Relaxed surfaces of ReNi2Co3 (P-62m)

Miller indices refer to the conventional cell with roughly a = 4.3 Å, c = 4.1 Å. A slab's termination, or an adsorbate's site, needn't be the most stable one. Unless it was free, the lattice is the bulk crystal's, which may come from another functional.

A (0001) slab (9 Co, 6 Ni and 3 Re atoms, net moment 18.2 μB), relaxed in r2SCAN with the first 9 atoms held:
18
Lattice="4.3433 0 0 -2.1716 3.7614 0 0 0 24.8747" pbc="T T F"
Ni 2.172 1.254 6.001
Ni 0 2.508 6.001
Re 0 0 6.103
Co 1.482 0 8.07
Co -0.741 1.284 8.07
Co 1.43 2.478 8.07
Re 0 0 10.152
Ni 2.172 1.254 10.152
Ni 0 2.508 10.152
Co 1.501 0 12.22
Co -0.75 1.3 12.22
Co 1.421 2.462 12.22
Re 0 0 14.282
Ni 2.172 1.254 14.292
Ni 0 2.508 14.292
Co 1.48 0 16.333
Co -0.74 1.282 16.333
Co 1.432 2.48 16.333

A (0001) slab with H2O added as an adsorbate (27 Co, 2 H, 18 Ni, 1 O and 9 Re atoms, net moment 54.2 μB), relaxed in r2SCAN with the first 27 atoms held:
57
Lattice="0 7.5227 0 -6.5149 3.7614 0 0 0 24.8747" pbc="T T F"
Co -0.74 1.281 6.04
Co -2.911 2.48 6.04
Co -5.035 3.761 6.04
Co -0.692 3.761 6.04
Co -2.911 5.043 6.04
Co -5.083 6.241 6.04
Co -0.74 6.241 6.04
Co -2.864 7.523 6.04
Co -5.083 8.804 6.04
Re 0 0 8.091
Ni -2.172 1.254 8.08
Ni -4.343 2.508 8.08
Ni 0 2.508 8.08
Re -2.172 3.761 8.091
Ni -4.343 5.015 8.08
Ni 0 5.015 8.08
Ni -2.172 6.269 8.08
Re -4.343 7.523 8.091
Co -0.751 1.3 10.152
Co -2.922 2.461 10.152
Co -5.014 3.761 10.152
Co -0.67 3.761 10.152
Co -2.922 5.062 10.152
Co -5.094 6.223 10.152
Co -0.751 6.223 10.152
Co -2.842 7.523 10.152
Co -5.094 8.823 10.152
Re 0 -0.001 12.208
Ni -2.172 1.255 12.227
Ni -4.341 2.507 12.227
Ni -0.001 2.509 12.226
Re -2.171 3.762 12.214
Ni -4.342 5.015 12.226
Ni -0.001 5.014 12.226
Ni -2.172 6.268 12.226
Re -4.343 7.522 12.202
Co -0.741 1.284 14.291
Co -2.902 2.496 14.318
Co -5.031 3.761 14.291
Co -0.701 3.761 14.317
Co -2.907 5.034 14.318
Co -5.085 6.236 14.29
Co -0.742 6.235 14.295
Co -2.861 7.524 14.29
Co -5.083 8.806 14.29
Re -6.512 3.764 16.256
Re -2.171 3.762 16.342
Re -4.345 7.52 16.257
Ni -4.352 5.018 16.359
Ni -6.506 6.261 16.358
Ni -2.171 6.277 16.359
Ni -6.508 8.78 16.36
Ni -2.17 8.761 16.351
Ni -4.357 10.024 16.351
O -2.216 3.665 18.628
H -1.749 2.835 18.809
H -3.151 3.485 18.809

A (0001) slab with NH3 added as an adsorbate (27 Co, 3 H, 1 N, 18 Ni and 9 Re atoms, net moment 54.1 μB), relaxed in r2SCAN with the first 27 atoms held:
58
Lattice="0 7.5227 0 -6.5149 3.7614 0 0 0 24.8747" pbc="T T F"
Co -0.74 1.281 6.04
Co -2.911 2.48 6.04
Co -5.035 3.761 6.04
Co -0.692 3.761 6.04
Co -2.911 5.043 6.04
Co -5.083 6.241 6.04
Co -0.74 6.241 6.04
Co -2.864 7.523 6.04
Co -5.083 8.804 6.04
Re 0 0 8.091
Ni -2.172 1.254 8.08
Ni -4.343 2.508 8.08
Ni 0 2.508 8.08
Re -2.172 3.761 8.091
Ni -4.343 5.015 8.08
Ni 0 5.015 8.08
Ni -2.172 6.269 8.08
Re -4.343 7.523 8.091
Co -0.751 1.3 10.152
Co -2.922 2.461 10.152
Co -5.014 3.761 10.152
Co -0.67 3.761 10.152
Co -2.922 5.062 10.152
Co -5.094 6.223 10.152
Co -0.751 6.223 10.152
Co -2.842 7.523 10.152
Co -5.094 8.823 10.152
Re 0 0.001 12.217
Ni -2.17 1.254 12.226
Ni -4.344 2.509 12.225
Ni 0 2.507 12.226
Re -2.171 3.762 12.202
Ni -4.344 5.015 12.225
Ni 0 5.017 12.225
Ni -2.17 6.27 12.225
Re -4.343 7.523 12.208
Co -0.733 1.273 14.317
Co -2.913 2.477 14.289
Co -5.045 3.763 14.316
Co -0.686 3.763 14.289
Co -2.913 5.048 14.289
Co -5.085 6.237 14.291
Co -0.734 6.252 14.317
Co -2.856 7.524 14.291
Co -5.085 8.811 14.291
Re -2.17 3.763 16.255
Re -4.342 7.524 16.25
Ni -2.182 1.261 16.355
Ni -4.331 2.502 16.355
Re -6.513 3.763 16.362
Ni -4.331 5.024 16.355
Ni -6.513 6.284 16.355
Ni -2.182 6.265 16.355
Ni -6.513 8.765 16.355
N -6.512 3.766 18.598
H -6.027 4.59 18.933
H -0.953 7.538 18.934
H -6.042 10.458 18.938
